Relaxed point defects in OC35Al2Si34 (Pm)

Each is one defect in a periodic cell, named by the atoms that it adds and removes. Nearby atoms may have rearranged, and its site needn't be the most stable one. Unless it was free, the lattice is the bulk crystal's, which may come from another functional.

O in place of one Si atom (Al4C70O3Si67, charge +1, atomic moments summing to 0.5 μB), loosely relaxed in r2SCAN:
144
Lattice="-10.6908 0 0.0042 -5.3454 9.259 0.0021 0.0059 0 -15.1128" pbc="T T T"
C -8.031 1.59 -15.059
C -2.689 1.592 -15.074
C -10.702 3.067 -15.098
C -2.672 4.632 -15.109
C -10.701 6.199 -15.102
C -5.358 6.193 -15.103
C -13.384 7.674 -15.057
C -8.03 7.675 -15.074
Si -8.006 1.559 -13.182
Si -2.665 1.559 -13.192
Si -10.695 3.094 -13.188
Si -5.351 3.093 -13.194
Si -8.019 4.63 -13.204
Si -2.677 4.631 -13.206
Si -10.694 6.168 -13.191
Si -5.349 6.164 -13.191
Si -13.355 7.698 -13.18
Si -8.006 7.701 -13.189
Al -5.321 -0.001 -13.136
Al -16.014 9.256 -13.13
C -8.818 0 -12.573
C -3.47 -0.001 -12.579
C -11.604 1.611 -12.586
C -6.254 1.61 -12.582
C -8.919 3.099 -12.578
C -3.573 3.097 -12.58
C -11.583 4.63 -12.594
C -6.238 4.627 -12.594
C -8.919 6.159 -12.577
C -3.574 6.159 -12.578
C -11.601 7.647 -12.583
C -6.256 7.644 -12.583
Si -6.228 1.546 -10.709
Si -0.886 1.542 -10.719
Si -8.902 3.085 -10.7
Si -3.568 3.088 -10.7
Si -11.583 4.633 -10.704
Si -6.234 4.626 -10.701
Si -8.904 6.174 -10.697
Si -3.561 6.164 -10.699
Si -11.574 7.705 -10.71
Si -6.23 7.702 -10.71
Si -14.224 9.245 -10.71
Si -8.884 9.257 -10.711
C -9.79 1.536 -10.088
C -4.442 1.539 -10.073
C -12.461 3.088 -10.068
C -7.125 3.085 -10.062
C -9.804 4.619 -10.069
C -4.454 4.625 -10.064
C -12.469 6.165 -10.061
C -7.127 6.162 -10.061
C -15.136 7.709 -10.07
C -9.79 7.715 -10.073
C -12.452 9.253 -10.065
C -7.108 9.255 -10.066
Si -9.763 1.488 -8.207
Si -4.446 1.541 -8.191
Si -7.119 3.077 -8.186
Si -1.812 3.089 -8.186
Si -4.455 4.625 -8.189
Si -9.778 4.66 -8.182
Si -12.465 6.167 -8.185
Si -7.122 6.169 -8.183
Si -9.787 7.719 -8.193
Si -4.441 7.699 -8.194
Si -12.45 9.243 -8.19
Si -7.11 9.251 -8.192
C -10.669 3.06 -7.757
C -5.328 -0.001 -7.556
C -8.003 1.526 -7.557
C -2.653 1.541 -7.556
C -5.337 3.083 -7.554
C -10.681 6.173 -7.551
C -5.343 6.162 -7.555
C -8.009 7.713 -7.554
C -16.02 9.243 -7.554
C -8.02 4.617 -7.546
C -2.671 4.628 -7.546
C -13.351 7.705 -7.549
Si -5.321 0.022 -5.68
Si -8.007 1.487 -5.683
Si -2.611 1.597 -5.685
Si -5.347 3.087 -5.677
Si -8.082 4.612 -5.676
Si -2.696 4.639 -5.669
Si -10.677 6.2 -5.676
Si -5.369 6.166 -5.678
Si -13.345 7.699 -5.667
Si -8.005 7.723 -5.674
Si -15.985 9.23 -5.681
O -10.506 2.795 -5.548
C -3.52 0.03 -5.049
C -11.418 1.597 -5.048
C -6.23 1.56 -5.046
C -9.015 2.975 -5.041
C -3.557 3.093 -5.034
C -6.279 4.607 -5.036
C -8.912 6.176 -5.033
C -3.588 6.177 -5.03
C -11.557 7.735 -5.042
C -6.229 7.717 -5.048
C -14.235 9.227 -5.032
C -11.695 4.839 -4.948
Si -3.527 0.015 -3.168
Si -6.241 1.542 -3.164
Si -11.579 7.729 -3.158
Si -6.234 7.727 -3.166
Si -11.547 1.57 -3.14
Si -8.938 3.076 -3.125
Si -3.554 3.097 -3.149
Si -11.589 4.648 -3.115
Si -6.248 4.631 -3.15
Si -8.902 6.173 -3.147
Si -3.561 6.171 -3.146
Si -14.219 9.25 -3.146
C -7.098 0.006 -2.587
C -1.743 0.024 -2.623
C -9.788 1.52 -2.477
C -4.452 1.538 -2.513
C -12.464 3.094 -2.511
C -7.143 3.085 -2.533
C -9.805 4.631 -2.511
C -4.461 4.63 -2.518
C -12.479 6.196 -2.496
C -7.125 6.182 -2.518
C -15.145 7.728 -2.498
C -9.789 7.737 -2.511
Al -1.8 0.009 -0.665
Si -4.389 1.619 -0.655
Si -9.732 7.65 -0.652
Al -7.149 0.001 -0.645
Si -9.731 1.612 -0.627
Si -7.154 3.092 -0.623
Si -1.8 3.095 -0.617
Si -9.798 4.634 -0.618
Si -4.454 4.631 -0.627
Si -12.494 6.179 -0.607
Si -7.145 6.172 -0.622
Si -15.08 7.642 -0.642
O -10.584 0.001 -0.068
O -5.234 0.002 -0.079
C -5.367 3.065 0.002
C -8.024 4.632 0.004

O in place of one Si atom (Al4C70O3Si67, charge -1, atomic moments summing to 0.6 μB), loosely relaxed in r2SCAN:
144
Lattice="-10.6908 0 0.0042 -5.3454 9.259 0.0021 0.0059 0 -15.1128" pbc="T T T"
C -2.734 1.555 -15.06
C -8.011 1.661 -15.087
C -2.683 4.649 -15.102
C -8.044 7.645 -15.082
C -13.447 7.693 -15.06
C -10.81 6.347 -15.038
C -10.92 2.807 -14.949
Si -8.117 4.63 -13.28
Si -2.702 1.546 -13.185
Si -8.036 1.576 -13.204
Si -5.373 3.094 -13.208
Si -2.701 4.639 -13.204
Si -10.739 6.192 -13.221
Si -5.386 6.165 -13.209
Si -13.387 7.713 -13.188
Si -8.038 7.69 -13.203
Al -5.359 9.247 -13.2
Al -10.709 9.255 -13.185
Si -10.758 3.083 -13.142
C -8.855 0.021 -12.589
C -6.285 1.618 -12.59
C -0.96 1.583 -12.552
C -8.966 3.103 -12.592
C -3.601 3.102 -12.578
C -11.615 4.642 -12.578
C -6.301 4.625 -12.649
C -8.961 6.159 -12.596
C -3.61 6.165 -12.579
C -6.289 7.64 -12.58
C -11.648 7.66 -12.55
C -8.859 9.243 -12.581
Si -8.909 0.012 -10.725
Si -0.916 1.54 -10.699
Si -6.251 1.551 -10.724
Si -8.93 3.098 -10.706
Si -3.582 3.09 -10.702
Si -11.607 4.637 -10.695
Si -6.27 4.631 -10.73
Si -8.93 6.167 -10.715
Si -3.584 6.175 -10.703
Si -11.607 7.716 -10.704
Si -6.252 7.708 -10.722
Si -8.912 9.249 -10.719
C -7.133 0.009 -10.065
C -4.464 1.539 -10.08
C -9.814 1.55 -10.074
C -7.145 3.092 -10.075
C -1.8 3.092 -10.055
C -9.82 4.633 -10.064
C -4.478 4.631 -10.076
C -7.145 6.168 -10.073
C -9.814 7.709 -10.073
C -4.464 7.726 -10.08
C -7.136 9.25 -10.058
C -12.494 6.171 -10.046
Si -7.119 0.003 -8.195
Si -9.796 1.549 -8.194
Si -4.45 1.54 -8.198
Si -7.122 3.091 -8.196
Si -1.782 3.091 -8.18
Si -9.799 4.634 -8.187
Si -4.452 4.634 -8.19
Si -12.473 6.175 -8.172
Si -7.122 6.173 -8.197
Si -15.14 7.726 -8.194
Si -9.797 7.712 -8.192
Si -7.123 9.256 -8.186
C -10.684 0.007 -7.554
C -8.009 1.544 -7.565
C -2.668 1.542 -7.55
C -5.335 3.088 -7.563
C -8.011 4.635 -7.561
C -5.335 6.178 -7.563
C -8.014 7.71 -7.55
C -10.682 9.256 -7.558
C -10.687 3.094 -7.55
C -13.355 4.632 -7.523
C -10.686 6.169 -7.541
C -13.359 7.724 -7.545
Si -10.671 0.011 -5.672
Si -7.985 1.535 -5.691
Si -2.652 1.544 -5.667
Si -10.667 3.092 -5.668
Si -5.319 3.089 -5.682
Si -7.985 4.637 -5.687
Si -10.669 6.173 -5.654
Si -5.318 6.181 -5.681
Si -13.343 7.725 -5.659
Si -7.994 7.718 -5.667
Si -10.667 9.254 -5.677
Si -13.333 4.635 -5.629
C -6.2 1.546 -5.063
C -8.869 3.085 -5.086
C -6.206 4.636 -5.053
C -6.205 7.717 -5.055
C -8.895 0.011 -5.03
C -11.555 1.56 -5.037
C -3.541 3.086 -5.024
C -11.527 4.63 -4.972
C -14.232 6.183 -5.018
C -8.886 6.164 -5.027
C -11.555 7.711 -5.036
C -8.891 9.257 -5.035
Si -6.19 1.524 -3.181
Si -8.803 3.076 -3.24
Si -6.19 4.64 -3.169
Si -6.2 7.746 -3.172
Si -8.86 0.018 -3.133
Si -3.508 0.003 -3.146
Si -11.559 1.558 -3.147
Si -3.535 3.095 -3.137
Si -14.221 6.188 -3.128
Si -8.839 6.192 -3.142
Si -11.56 7.722 -3.145
Si -11.53 4.637 -3.042
C -7.079 0.007 -2.586
C -1.727 0.014 -2.589
C -7.053 3.074 -2.561
C -4.424 1.531 -2.505
C -9.757 1.598 -2.537
C -12.449 3.09 -2.482
C -9.626 4.591 -2.488
C -4.426 4.642 -2.514
C -12.447 6.185 -2.489
C -7.073 6.196 -2.547
C -15.126 7.746 -2.491
C -9.768 7.72 -2.515
O -9.272 4.189 -1.012
Si -9.59 2.064 -0.756
Si -7.033 3.076 -0.67
Si -7.143 6.185 -0.668
Si -9.717 7.463 -0.67
Al -7.167 0.014 -0.632
Si -4.426 1.584 -0.629
Si -1.87 3.076 -0.594
Si -4.445 4.644 -0.621
Si -12.49 6.211 -0.585
Si -4.462 7.679 -0.612
Al -7.134 9.243 -0.629
C -8.008 4.587 -0.168
O -5.336 0.185 -0.034
C -5.316 3.086 0
C -5.385 6.159 -0.002
O -5.371 9.045 0.002

O in place of one Si atom (Al4C70O3Si67, charge -3, atomic moments summing to 0.6 μB), loosely relaxed in r2SCAN:
144
Lattice="-10.6908 0 0.0042 -5.3454 9.259 0.0021 0.0059 0 -15.1128" pbc="T T T"
O -5.363 0.257 -15.108
C -2.734 1.543 -15.059
C -8.001 1.618 -15.072
C -5.307 3.089 -15.107
C -2.673 4.636 -15.107
C -8.032 7.622 -15.086
C -13.42 7.692 -15.064
O -5.369 9.004 -15.108
C -7.733 4.637 -15.012
C -10.82 6.35 -15.02
C -10.889 2.852 -14.943
Al -5.354 0.004 -13.215
Si -2.689 1.541 -13.191
Si -8.024 1.571 -13.209
Si -5.361 3.1 -13.202
Si -8.034 4.634 -13.209
Si -2.686 4.633 -13.213
Si -10.718 6.187 -13.221
Si -5.364 6.161 -13.206
Si -13.369 7.712 -13.198
Si -8.029 7.679 -13.212
Al -5.349 9.248 -13.216
Si -10.745 3.062 -13.124
C -8.846 0.014 -12.587
C -6.272 1.618 -12.576
C -8.945 3.101 -12.577
C -3.587 3.095 -12.573
C -11.603 4.637 -12.573
C -6.24 4.629 -12.564
C -8.941 6.158 -12.576
C -3.589 6.164 -12.576
C -6.275 7.64 -12.581
C -11.632 7.663 -12.552
C -8.849 9.239 -12.586
C -0.954 1.573 -12.539
Si -8.903 0.011 -10.729
Si -0.911 1.54 -10.702
Si -6.246 1.556 -10.723
Si -8.92 3.096 -10.705
Si -3.573 3.093 -10.702
Si -11.597 4.64 -10.699
Si -6.244 4.633 -10.697
Si -8.922 6.172 -10.708
Si -3.575 6.173 -10.705
Si -11.598 7.718 -10.713
Si -6.248 7.709 -10.726
Si -8.904 9.252 -10.728
C -7.127 0.007 -10.067
C -9.807 1.547 -10.074
C -4.457 1.54 -10.079
C -7.138 3.092 -10.061
C -1.794 3.094 -10.057
C -9.813 4.633 -10.065
C -4.464 4.632 -10.058
C -12.488 6.175 -10.053
C -7.138 6.173 -10.063
C -9.809 7.718 -10.075
C -4.459 7.724 -10.081
C -7.129 9.255 -10.063
Si -7.121 0.005 -8.197
Si -1.776 0.008 -8.198
Si -4.452 1.545 -8.196
Si -9.795 1.551 -8.196
Si -7.127 3.092 -8.189
Si -1.785 3.098 -8.185
Si -9.799 4.637 -8.19
Si -4.457 4.635 -8.186
Si -12.475 6.176 -8.181
Si -7.127 6.181 -8.191
Si -15.144 7.726 -8.193
Si -9.795 7.72 -8.197
C -10.685 0.011 -7.559
C -5.34 0.001 -7.561
C -8.011 1.539 -7.568
C -2.67 1.549 -7.555
C -10.689 3.094 -7.564
C -5.342 3.089 -7.558
C -8.013 4.636 -7.565
C -2.683 4.636 -7.552
C -10.69 6.178 -7.564
C -5.342 6.181 -7.56
C -13.362 7.722 -7.553
C -8.009 7.734 -7.573
Si -10.678 0.015 -5.67
Si -5.333 0.002 -5.671
Si -8.002 1.549 -5.684
Si -2.661 1.551 -5.664
Si -10.677 3.106 -5.674
Si -5.335 3.094 -5.67
Si -13.359 4.639 -5.662
Si -8.007 4.642 -5.682
Si -10.674 6.172 -5.674
Si -5.336 6.182 -5.671
Si -13.352 7.726 -5.662
Si -7.999 7.735 -5.692
C -6.217 1.552 -5.055
C -8.879 3.077 -5.091
C -11.598 4.637 -5.061
C -8.872 6.212 -5.102
C -6.216 7.725 -5.06
C -8.901 0.01 -5.042
C -3.556 0.008 -5.042
C -11.564 1.563 -5.046
C -3.557 3.09 -5.031
C -6.222 4.637 -5.044
C -14.249 6.186 -5.029
C -11.564 7.711 -5.049
Si -6.23 1.551 -3.158
Si -8.899 3.167 -3.195
Si -8.888 6.141 -3.205
Si -6.223 7.729 -3.165
Si -8.873 0.025 -3.14
Si -11.566 1.555 -3.145
Si -3.539 3.094 -3.134
Si -6.221 4.638 -3.146
Si -11.516 4.651 -3.135
Si -14.231 6.186 -3.13
Si -11.568 7.718 -3.148
Si -8.874 9.254 -3.137
C -9.765 4.674 -2.802
C -7.089 0.007 -2.591
C -1.745 0.007 -2.594
C -4.446 1.535 -2.502
C -9.774 1.577 -2.546
C -12.45 3.095 -2.5
C -7.112 3.097 -2.524
C -4.437 4.638 -2.517
C -12.46 6.184 -2.511
C -7.101 6.184 -2.54
C -15.135 7.744 -2.5
C -9.774 7.703 -2.54
Si -9.609 1.962 -0.738
Si -9.657 7.294 -0.73
Al -7.133 0.012 -0.629
Si -4.438 1.587 -0.616
Si -7.09 3.103 -0.616
Si -1.864 3.055 -0.605
Si -4.441 4.638 -0.617
Si -12.478 6.196 -0.605
Si -7.102 6.161 -0.637
Si -4.433 7.672 -0.618
Al -7.141 9.227 -0.636
O -9.872 3.636 -0.549
C -5.326 6.174 0.001

C in place of one Al atom (Al3C71O2Si68, charge +1), loosely relaxed in r2SCAN:
144
Lattice="-10.6908 0 0.0042 -5.3454 9.259 0.0021 0.0059 0 -15.1128" pbc="T T T"
C -8.056 1.58 -15.078
C -2.666 1.573 -15.073
C -5.354 3.065 -15.108
C -10.7 6.193 -15.105
C -13.403 7.678 -15.075
C -8.013 7.683 -15.07
Al -5.355 0 -13.161
Si -2.636 1.485 -13.206
Si -8.096 1.577 -13.213
Si -10.648 3.022 -13.213
Si -5.356 3.092 -13.21
Si -2.667 4.604 -13.22
Si -8.013 4.656 -13.218
Si -10.702 6.167 -13.208
Si -5.303 6.239 -13.214
Si -13.442 7.683 -13.21
Si -7.98 7.772 -13.204
C -10.681 0.002 -12.72
C -9.165 0 -12.612
C -11.437 1.323 -12.609
C -6.323 1.601 -12.595
C -8.912 3.124 -12.569
C -3.539 3.051 -12.583
C -11.57 4.567 -12.598
C -6.226 4.692 -12.6
C -3.567 6.136 -12.57
C -8.884 6.205 -12.581
C -11.669 7.658 -12.592
C -6.091 7.934 -12.607
C -8.85 9.258 -12.566
Si -8.934 0 -10.652
Si -3.565 -0.001 -10.702
Si -0.873 1.517 -10.651
Si -6.252 1.558 -10.719
Si -8.904 3.107 -10.688
Si -3.565 3.075 -10.703
Si -11.574 4.619 -10.704
Si -6.228 4.641 -10.706
Si -8.911 6.183 -10.701
Si -3.558 6.153 -10.69
Si -11.598 7.702 -10.716
Si -6.218 7.741 -10.649
C -7.141 0 -10.101
C -4.465 1.54 -10.081
C -9.791 1.553 -10.054
C -7.125 3.102 -10.07
C -1.774 3.07 -10.092
C -9.797 4.639 -10.068
C -4.451 4.619 -10.07
C -12.471 6.156 -10.068
C -7.12 6.188 -10.09
C -9.811 7.718 -10.079
C -4.446 7.705 -10.056
C -1.784 -0.001 -10.049
Si -7.131 0 -8.192
Si -1.783 -0.001 -8.165
Si -9.793 1.55 -8.165
Si -4.459 1.543 -8.191
Si -7.12 3.095 -8.184
Si -1.775 3.079 -8.186
Si -9.795 4.636 -8.184
Si -4.45 4.623 -8.185
Si -12.466 6.165 -8.181
Si -7.12 6.18 -8.183
Si -9.805 7.716 -8.189
Si -4.448 7.71 -8.167
C -10.686 0 -7.557
C -5.351 -0.001 -7.57
C -8.01 1.547 -7.56
C -2.676 1.543 -7.559
C -10.685 3.093 -7.558
C -5.34 3.087 -7.558
C -8.013 4.637 -7.559
C -2.667 4.621 -7.561
C -10.687 6.17 -7.556
C -5.339 6.165 -7.56
C -13.356 7.712 -7.558
C -8.022 7.714 -7.557
Si -10.686 0 -5.672
Si -5.346 0 -5.679
Si -8.007 1.546 -5.673
Si -2.67 1.544 -5.672
Si -10.684 3.092 -5.673
Si -5.339 3.088 -5.672
Si -13.355 4.625 -5.665
Si -8.009 4.634 -5.668
Si -10.685 6.171 -5.67
Si -5.339 6.167 -5.674
Si -13.353 7.714 -5.67
Si -8.015 7.715 -5.67
C -8.905 0 -5.058
C -3.569 -0.001 -5.053
C -11.572 1.553 -5.059
C -6.227 7.705 -5.061
C -6.224 1.551 -5.049
C -8.902 3.09 -5.046
C -3.56 3.084 -5.034
C -11.575 4.63 -5.034
C -6.23 4.628 -5.036
C -14.247 6.168 -5.043
C -8.906 6.173 -5.032
C -11.569 7.707 -5.047
Si -8.88 0 -3.181
Si -3.532 0 -3.169
Si -6.235 1.539 -3.165
Si -0.888 1.538 -3.182
Si -8.898 3.09 -3.162
Si -3.554 3.092 -3.15
Si -14.244 6.169 -3.16
Si -11.58 7.72 -3.163
Si -6.234 7.72 -3.18
Si -11.58 4.63 -3.146
Si -6.234 4.629 -3.148
Si -8.899 6.167 -3.148
C -7.101 0 -2.6
C -1.759 -0.001 -2.621
C -9.788 1.541 -2.544
C -4.446 1.53 -2.507
C -12.466 3.082 -2.517
C -7.123 3.082 -2.517
C -9.798 4.625 -2.514
C -4.452 4.632 -2.515
C -12.469 6.176 -2.514
C -7.121 6.176 -2.518
C -15.133 7.717 -2.542
C -9.792 7.727 -2.505
Al -7.156 -0.001 -0.662
Si -9.757 1.557 -0.688
Si -4.377 1.614 -0.654
Si -9.723 7.645 -0.652
Si -15.104 7.702 -0.686
Al -7.091 9.257 -0.675
Si -7.152 3.083 -0.626
Si -1.795 3.085 -0.632
Si -9.797 4.617 -0.629
Si -4.452 4.643 -0.63
Si -12.496 6.176 -0.623
Si -7.139 6.174 -0.629
O -15.905 9.258 -0.292
O -5.238 -0.001 -0.067
C -10.705 3.031 0.002
C -8.02 4.63 0.003
C -2.674 4.627 0.001
C -5.359 6.227 0.002

Al in place of one O atom (Al5C70OSi68, charge +1), loosely relaxed in r2SCAN:
144
Lattice="-10.6908 0 0.0042 -5.3454 9.259 0.0021 0.0059 0 -15.1128" pbc="T T T"
C -8.03 1.57 -15.079
C -2.647 1.593 -15.075
C -10.74 3.258 -15.098
C -5.391 6.006 -15.097
C -13.392 7.684 -15.076
C -8 7.664 -15.072
Al -9.27 0.006 -14.647
Si -7.989 1.644 -13.163
Si -2.696 1.579 -13.201
Si -10.723 3.134 -13.204
Si -5.363 3.091 -13.208
Si -8.039 4.639 -13.216
Si -2.694 4.623 -13.217
Si -5.377 6.127 -13.205
Si -10.708 6.173 -13.205
Si -13.337 7.615 -13.162
Si -8.041 7.683 -13.2
Al -5.325 0.001 -13.147
Al -0.191 0.004 -12.838
C -8.885 0 -12.668
C -3.479 0.001 -12.59
C -6.267 1.605 -12.581
C -8.948 3.114 -12.578
C -3.603 3.104 -12.584
C -6.266 4.609 -12.59
C -11.611 4.652 -12.588
C -3.602 6.146 -12.577
C -8.947 6.156 -12.582
C -11.613 7.657 -12.58
C -0.971 1.687 -12.546
C -6.313 7.575 -12.546
Si -8.928 0.001 -10.697
Si -3.562 0.001 -10.718
Si -6.251 1.556 -10.704
Si -0.93 1.589 -10.674
Si -8.931 3.101 -10.69
Si -3.591 3.095 -10.7
Si -11.606 4.641 -10.695
Si -6.261 4.62 -10.698
Si -8.935 6.166 -10.698
Si -3.585 6.16 -10.691
Si -11.597 7.707 -10.703
Si -6.274 7.672 -10.673
C -7.147 0.001 -10.096
C -1.784 0 -10.078
C -9.819 1.545 -10.086
C -4.468 1.541 -10.085
C -7.151 3.085 -10.064
C -1.815 3.111 -10.054
C -9.826 4.63 -10.068
C -4.481 4.629 -10.069
C -7.159 6.149 -10.053
C -12.495 6.176 -10.062
C -9.814 7.719 -10.083
C -4.473 7.714 -10.088
Si -7.14 0.001 -8.192
Si -1.787 0.001 -8.19
Si -9.81 1.543 -8.186
Si -4.463 1.543 -8.197
Si -7.139 3.088 -8.181
Si -1.797 3.095 -8.179
Si -9.811 4.631 -8.186
Si -4.466 4.629 -8.188
Si -12.483 6.172 -8.179
Si -7.142 6.165 -8.178
Si -9.809 7.717 -8.195
Si -4.464 7.717 -8.188
C -5.355 0 -7.572
C -0.005 0 -7.567
C -8.028 1.541 -7.561
C -2.682 1.542 -7.568
C -10.699 3.088 -7.565
C -5.353 3.087 -7.565
C -8.03 4.628 -7.553
C -2.684 4.631 -7.555
C -10.698 6.173 -7.564
C -5.353 6.17 -7.567
C -13.373 7.718 -7.559
C -8.027 7.716 -7.566
Si -5.343 0.001 -5.683
Si -0.003 0.001 -5.682
Si -8.019 1.544 -5.673
Si -2.67 1.543 -5.684
Si -10.689 3.091 -5.681
Si -5.343 3.089 -5.684
Si -8.016 4.634 -5.675
Si -2.67 4.626 -5.678
Si -10.688 6.171 -5.682
Si -5.343 6.169 -5.684
Si -13.364 7.716 -5.671
Si -8.015 7.718 -5.683
C -3.56 0 -5.05
C -11.578 1.554 -5.063
C -6.227 1.551 -5.062
C -8.905 3.095 -5.053
C -3.558 6.162 -5.057
C -11.572 7.707 -5.06
C -6.232 7.705 -5.067
C -8.917 0 -5.039
C -3.562 3.081 -5.048
C -11.579 4.631 -5.044
C -6.233 4.628 -5.045
C -8.907 6.178 -5.046
Si -8.897 0 -3.152
Si -3.512 0 -3.164
Si -11.577 1.547 -3.184
Si -6.226 1.541 -3.187
Si -8.894 3.109 -3.18
Si -3.548 3.085 -3.169
Si -11.575 4.633 -3.16
Si -6.229 4.626 -3.161
Si -3.548 6.148 -3.184
Si -8.893 6.175 -3.168
Si -11.571 7.717 -3.185
Si -6.232 7.712 -3.189
C -1.721 -0.001 -2.594
C -9.793 1.578 -2.56
C -4.447 7.677 -2.569
C -12.442 9.258 -2.621
C -4.437 1.524 -2.521
C -12.466 3.09 -2.522
C -7.12 3.078 -2.528
C -9.794 4.647 -2.528
C -4.448 4.612 -2.528
C -12.466 6.18 -2.526
C -7.12 6.169 -2.524
C -9.782 7.733 -2.519
Al -7.017 0.002 -0.721
Si -4.346 1.602 -0.671
Si -9.872 1.83 -0.708
Si -4.541 7.438 -0.72
Si -9.692 7.656 -0.668
Si -7.139 3.076 -0.647
Si -1.807 3.128 -0.633
Si -4.459 4.559 -0.642
Si -9.807 4.707 -0.643
Si -7.151 6.133 -0.63
Si -12.489 6.18 -0.644
Al -6.994 9.251 -0.623
O -5.21 0 -0.082
C -5.357 3.001 0
C -8.04 4.607 -0.002
C -2.694 4.651 -0.003
C -10.702 6.264 0.002

Al in place of one O atom (Al5C70OSi68, charge +3), loosely relaxed in r2SCAN:
144
Lattice="-10.6908 0 0.0042 -5.3454 9.259 0.0021 0.0059 0 -15.1128" pbc="T T T"
C -8.058 1.567 -15.072
C -2.682 1.608 -15.069
C -5.363 3.033 -15.109
C -10.734 3.156 -15.101
C -5.383 6.108 -15.107
C -10.72 6.23 -15.103
C -13.402 7.693 -15.072
C -8.03 7.65 -15.069
Al -9.147 0.001 -14.543
Si -2.695 1.573 -13.188
Si -10.711 3.122 -13.186
Si -5.354 3.099 -13.194
Si -8.032 4.648 -13.205
Si -2.686 4.615 -13.206
Si -5.364 6.139 -13.19
Si -10.703 6.162 -13.189
Si -8.04 7.687 -13.188
Al -5.319 0.002 -13.131
Si -7.974 1.665 -13.115
Si -13.319 7.598 -13.112
Al -0.164 0.001 -12.749
C -8.853 0.001 -12.619
C -3.473 0 -12.586
C -6.253 1.61 -12.581
C -8.941 3.124 -12.569
C -3.595 3.102 -12.582
C -11.603 4.641 -12.593
C -6.255 4.619 -12.598
C -3.594 6.138 -12.57
C -8.942 6.159 -12.581
C -6.305 7.577 -12.551
C -11.598 7.651 -12.576
C -11.651 1.682 -12.546
Si -3.559 0.001 -10.708
Si -6.241 1.557 -10.691
Si -0.927 1.591 -10.658
Si -8.925 3.106 -10.674
Si -3.587 3.095 -10.691
Si -11.601 4.638 -10.689
Si -6.255 4.623 -10.693
Si -8.932 6.166 -10.689
Si -3.58 6.156 -10.676
Si -11.586 7.705 -10.688
Si -6.272 7.669 -10.657
Si -8.912 0.001 -10.649
C -7.132 0.001 -10.087
C -1.779 0 -10.077
C -9.815 1.548 -10.081
C -4.462 1.541 -10.083
C -7.144 3.087 -10.067
C -1.812 3.112 -10.054
C -9.823 4.631 -10.065
C -4.478 4.629 -10.067
C -7.157 6.148 -10.053
C -12.489 6.174 -10.064
C -9.807 7.718 -10.08
C -4.47 7.713 -10.083
Si -7.134 0.001 -8.185
Si -1.788 0.001 -8.186
Si -9.809 1.544 -8.178
Si -4.462 1.544 -8.194
Si -7.135 3.089 -8.181
Si -1.798 3.095 -8.175
Si -9.812 4.631 -8.182
Si -4.467 4.629 -8.184
Si -12.481 6.172 -8.178
Si -7.143 6.165 -8.174
Si -9.808 7.716 -8.191
Si -4.464 7.717 -8.18
C -5.353 0 -7.572
C -0.008 0 -7.567
C -8.026 1.543 -7.565
C -2.682 1.543 -7.568
C -10.701 3.088 -7.565
C -5.352 3.088 -7.567
C -8.031 4.627 -7.554
C -2.685 4.633 -7.555
C -10.697 6.172 -7.564
C -5.355 6.171 -7.567
C -13.372 7.717 -7.562
C -8.027 7.715 -7.565
Si -5.349 0.001 -5.691
Si -0.007 0.001 -5.69
Si -8.019 1.544 -5.686
Si -2.678 1.543 -5.69
Si -10.696 3.09 -5.688
Si -5.347 3.09 -5.691
Si -8.019 4.635 -5.681
Si -2.674 4.625 -5.683
Si -10.693 6.17 -5.689
Si -5.351 6.17 -5.69
Si -13.364 7.717 -5.684
Si -8.023 7.717 -5.688
C -8.919 0.001 -5.054
C -3.57 0 -5.056
C -11.583 1.552 -5.065
C -6.232 1.553 -5.066
C -8.911 3.09 -5.058
C -3.567 6.169 -5.06
C -11.577 7.706 -5.064
C -6.237 7.707 -5.068
C -3.568 3.083 -5.049
C -11.584 4.63 -5.045
C -6.239 4.629 -5.048
C -8.914 6.176 -5.046
Si -8.881 0.001 -3.191
Si -3.54 0 -3.184
Si -6.232 1.544 -3.203
Si -0.91 1.547 -3.206
Si -8.892 3.122 -3.203
Si -3.557 3.085 -3.179
Si -11.583 4.627 -3.172
Si -6.237 4.632 -3.174
Si -3.547 6.137 -3.205
Si -8.903 6.174 -3.177
Si -11.578 7.715 -3.2
Si -6.255 7.713 -3.204
C -7.101 0 -2.634
C -1.745 -0.001 -2.609
C -9.801 1.554 -2.572
C -4.455 7.706 -2.576
C -4.452 1.528 -2.522
C -7.129 3.079 -2.53
C -1.783 3.087 -2.529
C -9.802 4.638 -2.527
C -4.457 4.619 -2.528
C -12.475 6.179 -2.528
C -7.128 6.172 -2.528
C -9.798 7.729 -2.519
Si -9.765 1.855 -0.793
Si -4.411 7.402 -0.797
Al -7.001 0 -0.744
Al -1.853 0 -0.678
Si -4.374 1.618 -0.68
Si -7.137 3.109 -0.658
Si -4.46 4.574 -0.651
Si -9.805 4.68 -0.65
Si -12.481 6.145 -0.656
Si -9.721 7.64 -0.677
Si -1.817 3.112 -0.647
Si -7.161 6.149 -0.648
O -5.226 0.002 -0.084
C -8.041 4.615 0.001
C -2.697 4.642 -0.001
